Relaxed point defects in GaInRbCsO4 (I-4)

Each is one defect in a periodic cell, named by the atoms that it adds and removes. Nearby atoms may have rearranged, and its site needn't be the most stable one. Unless it was free, the lattice is the bulk crystal's, which may come from another functional.

Zn in place of one Ga atom (Cs6Ga5In6O24Rb6Zn, charge -1), loosely relaxed in r2SCAN:
48
Lattice="-6.0546 0 8.1586 -6.0546 0 -8.1586 -3.0273 -9.0819 -4.0793" pbc="T T T"
O -7.485 -5.254 -9.031
Ga -6.061 -6.066 -8.159
Zn -6.049 -0.013 -8.152
O -6.817 -7.561 -7.365
O -6.831 -1.57 -7.23
O -5.348 -4.773 -7.042
Cs -9.032 -6.067 -6.162
In -6.066 -9.045 -6.148
In -6.109 -3.092 -6.116
O -10.49 -8.351 -5.065
O -4.476 -2.371 -5.071
O -4.565 -8.331 -5
O -7.636 -3.818 -4.925
Rb -6.058 -0.016 -4.175
Ga -9.083 -9.065 -4.098
Rb -12.053 -6.021 -4.072
Ga -9.076 -3.019 -4.076
Ga -3.038 -2.998 -4.083
Rb -5.981 -6.039 -3.994
O -8.345 -1.529 -3.252
O -14.372 -7.521 -3.166
O -8.387 -7.637 -3.125
O -9.8 -4.375 -3.031
O -3.708 -4.347 -3.002
In -9.078 -6.026 -2.049
In -2.97 -6.01 -2.027
Cs -6.126 -2.999 -2.038
Cs -12.14 -2.917 -1.978
In -9.072 -0.027 -2.037
O -10.698 -6.73 -1.008
O -4.605 -6.711 -0.972
O -7.477 -5.357 -0.957
O -4.66 -0.686 -1.01
O -10.545 -0.789 -0.885
Rb -9.077 -9.064 -0.097
Rb -3.098 -3 -0.06
Ga -6.048 -6.066 -0.002
Rb -9.138 -3.105 0.136
O -6.739 -7.513 0.925
O -5.372 -4.649 0.996
O -6.741 -1.421 0.952
In -6.067 -3.028 2.042
Cs -9.147 -0.001 1.962
Cs -2.965 -0.006 1.965
Cs -9.037 -6.174 2.137
O -7.673 -3.724 3.11
O -4.441 -2.345 3.086
O -8.378 -1.537 4.962

Zn in place of one Ga atom (Cs6Ga5In6O24Rb6Zn, charge +1), loosely relaxed in r2SCAN:
48
Lattice="-6.0546 0 8.1586 -6.0546 0 -8.1586 -3.0273 -9.0819 -4.0793" pbc="T T T"
O -7.153 -5.5 -9.532
O -6.959 -7.594 -7.499
O -6.879 -1.654 -7.282
O -5.611 -4.762 -7.052
In -6.186 -9.067 -6.283
In -12.104 -8.914 -6.008
Cs -8.919 -5.903 -6.036
In -6.12 -3.06 -6.02
O -4.702 -8.209 -5.188
O -10.43 -8.28 -5.086
O -4.47 -2.341 -5.032
O -7.604 -3.43 -4.647
O -13.674 -8.78 -4.449
Rb -12.012 -5.908 -4.162
Ga -9.057 -9.078 -4.111
Rb -5.993 -6.036 -3.962
Rb -6.205 -0.073 -3.97
Ga -9.221 -3.04 -3.858
O -14.235 -7.61 -3.637
O -3.638 -4.51 -3.159
O -8.325 -7.68 -3.144
O -9.832 -4.587 -3.064
O -2.32 -1.666 -3.075
O -9.046 -1.776 -2.469
In -2.881 -6.065 -2.095
Cs -6.131 -3.022 -2.06
Cs -12.109 -9.062 -2.003
In -9.019 -6.132 -1.994
Cs -12.027 -2.944 -1.916
O -4.463 -6.829 -1.085
O -4.708 -0.725 -1.092
O -7.346 -5.402 -1.042
O -10.487 -6.82 -0.729
Rb -3.072 -3.018 -0.265
Ga -5.92 -6.096 -0.101
Ga -12.07 -6.154 -0.039
Zn -0.509 -0.093 -0.049
Rb -9.061 -3.129 0.177
O -6.633 -7.605 0.729
O -5.256 -4.687 0.915
O -6.709 -1.418 0.949
Cs -9.027 -6.156 1.969
In -6.014 -3.064 1.966
Cs -3.115 -0.121 2.048
O -7.703 -3.694 2.945
O -4.51 -2.408 3.202
Ga -9.053 -3.041 4.032
Rb -6.068 -0.104 4.05

Zn in place of one Ga atom (Cs6Ga5In6O24Rb6Zn, charge +3), loosely relaxed in r2SCAN:
48
Lattice="-6.0546 0 8.1586 -6.0546 0 -8.1586 -3.0273 -9.0819 -4.0793" pbc="T T T"
O -6.911 -7.502 -7.379
O -5.583 -4.573 -7.351
O -6.901 -1.502 -6.951
In -11.945 -8.974 -6.232
In -6.179 -9.015 -6.217
Cs -9.028 -5.979 -6.025
In -6.06 -3.122 -5.997
O -10.401 -8.335 -5.114
O -4.685 -8.193 -5.059
O -4.387 -2.341 -5.128
O -7.558 -3.711 -4.737
Rb -12.121 -6.011 -4.18
O -14.058 -8.334 -4.148
Rb -6.06 -0.073 -4.148
Ga -9.147 -3.105 -3.994
Rb -6.096 -6.018 -3.87
O -8.426 -7.676 -3.073
O -9.901 -4.566 -3.143
O -3.744 -4.392 -3.125
O -2.341 -1.558 -3.09
O -8.735 -1.791 -2.753
Cs -12.053 -9.019 -2.016
In -9.101 -6.062 -2.009
Cs -12.067 -2.994 -1.964
Cs -6.101 -2.934 -2.006
Cs -6.221 -9.039 -1.893
In -3.064 -5.728 -1.812
O -13.221 -5.712 -1.524
O -7.392 -5.38 -1.089
O -4.535 -6.78 -0.964
O -4.611 -0.666 -0.916
O -10.497 -6.803 -0.706
O -10.387 -0.368 -0.642
Ga -12.093 -6.122 -0.076
Ga -6.028 -6.04 -0.041
Rb -9.068 -3.017 0.048
Ga -6.062 -0.007 0.027
Zn -0.617 -0.118 0.091
Rb -3.113 -2.841 0.157
O -6.748 -7.494 0.857
O -5.326 -4.608 0.876
O -6.76 -1.435 0.966
Cs -9.135 -5.996 2.004
In -6.05 -3.047 2.024
O -4.357 -2.425 3.005
O -7.609 -3.705 3.165
Ga -9.045 -2.979 4.066
Rb -6.081 -0.069 4.11

Zn in place of one Ga atom (Cs6Ga5In6O24Rb6Zn, atomic moments summing to 0.9 μB), loosely relaxed in r2SCAN:
48
Lattice="-6.0546 0 8.1586 -6.0546 0 -8.1586 -3.0273 -9.0819 -4.0793" pbc="T T T"
O -7.455 -5.372 -9.135
O -6.828 -1.556 -7.33
O -6.755 -7.511 -7.228
O -5.357 -4.687 -7.139
In -12.118 -9.079 -6.078
Cs -9.049 -6.025 -6.134
In -6.068 -3.045 -6.14
O -10.491 -8.348 -5.065
O -7.656 -3.694 -5.013
O -4.503 -2.311 -5.027
O -4.587 -8.33 -4.902
Ga -9.092 -9.078 -4.087
Rb -12.07 -5.988 -4.107
Ga -9.111 -3.023 -4.078
Ga -3.05 -2.996 -4.083
Rb -6.064 -6.015 -4.031
Rb -6.075 -0.002 -3.972
O -14.393 -7.539 -3.254
O -8.369 -7.67 -3.12
O -9.78 -4.46 -3.115
O -8.437 -1.593 -3.111
O -3.727 -4.379 -3.046
Cs -12.176 -9.058 -2.078
In -3.016 -6.037 -2.066
In -9.074 -6.066 -2.049
Cs -12.101 -2.982 -2.002
Cs -6.122 -3.033 -2.041
In -3.042 -0.004 -2.023
O -10.656 -6.764 -0.95
O -7.449 -5.391 -0.997
O -4.683 -0.715 -1.017
O -4.579 -6.756 -0.938
O -10.582 -0.769 -0.819
Rb -3.096 -3.062 -0.083
Ga -12.093 -6.076 -0.003
Ga -6.046 -6.09 -0.006
Zn -0.016 -0.007 0.01
Rb -9.072 -3.109 0.083
O -6.761 -7.529 0.927
O -5.388 -4.657 0.98
O -6.772 -1.413 0.965
In -6.084 -3.034 2.025
Cs -2.977 -0.03 2.002
Cs -9.081 -6.147 2.082
O -7.716 -3.714 3.071
O -4.48 -2.349 3.104
Rb -6.058 -0.017 3.94
O -8.372 -1.572 5.022

Zn in place of one Ga atom (Cs6Ga5In6O24Rb6Zn, charge +2, atomic moments summing to 0.9 μB), loosely relaxed in r2SCAN:
48
Lattice="-6.0546 0 8.1586 -6.0546 0 -8.1586 -3.0273 -9.0819 -4.0793" pbc="T T T"
O -6.943 -7.525 -7.4
O -5.648 -4.563 -7.406
O -6.909 -1.423 -6.829
In -11.866 -8.952 -6.266
In -6.224 -9.033 -6.216
Cs -9.02 -6.024 -6.027
In -6.082 -3.126 -6.021
O -4.652 -8.181 -5.178
O -4.373 -2.388 -5.165
O -10.485 -8.31 -4.966
O -7.572 -3.772 -4.783
O -14.058 -8.403 -4.319
Rb -12.082 -5.983 -4.193
Rb -6.072 -0.121 -4.215
Ga -9.069 -9.057 -4.021
Ga -9.104 -3.1 -3.989
Rb -6.082 -6.058 -3.891
O -3.73 -4.464 -3.188
O -8.385 -7.601 -3.123
O -9.879 -4.505 -3.064
O -2.379 -1.605 -3.052
O -8.547 -1.726 -2.857
Cs -12.076 -9.017 -2.038
In -9.086 -6.056 -1.986
Cs -12.099 -3.025 -1.974
Cs -6.031 -2.992 -2.014
Cs -6.273 -8.995 -1.841
In -3.075 -5.742 -1.806
O -13.229 -5.762 -1.544
O -7.428 -5.329 -0.999
O -4.557 -6.764 -0.939
O -4.649 -0.691 -0.918
O -10.431 -0.442 -0.762
O -10.506 -6.834 -0.722
Ga -12.091 -6.155 -0.087
Ga -6.037 -5.988 -0.003
Rb -9.024 -3.001 0.033
Zn -0.737 -0.161 0.068
Rb -3.095 -2.825 0.21
O -6.732 -7.453 0.909
O -5.283 -4.586 0.922
O -6.735 -1.377 1.051
Cs -9.153 -5.972 1.98
In -6.021 -3.015 2.055
O -4.377 -2.379 3.102
O -7.591 -3.714 3.158
Ga -9.039 -3 4.051
Rb -6.123 -0.048 4.207
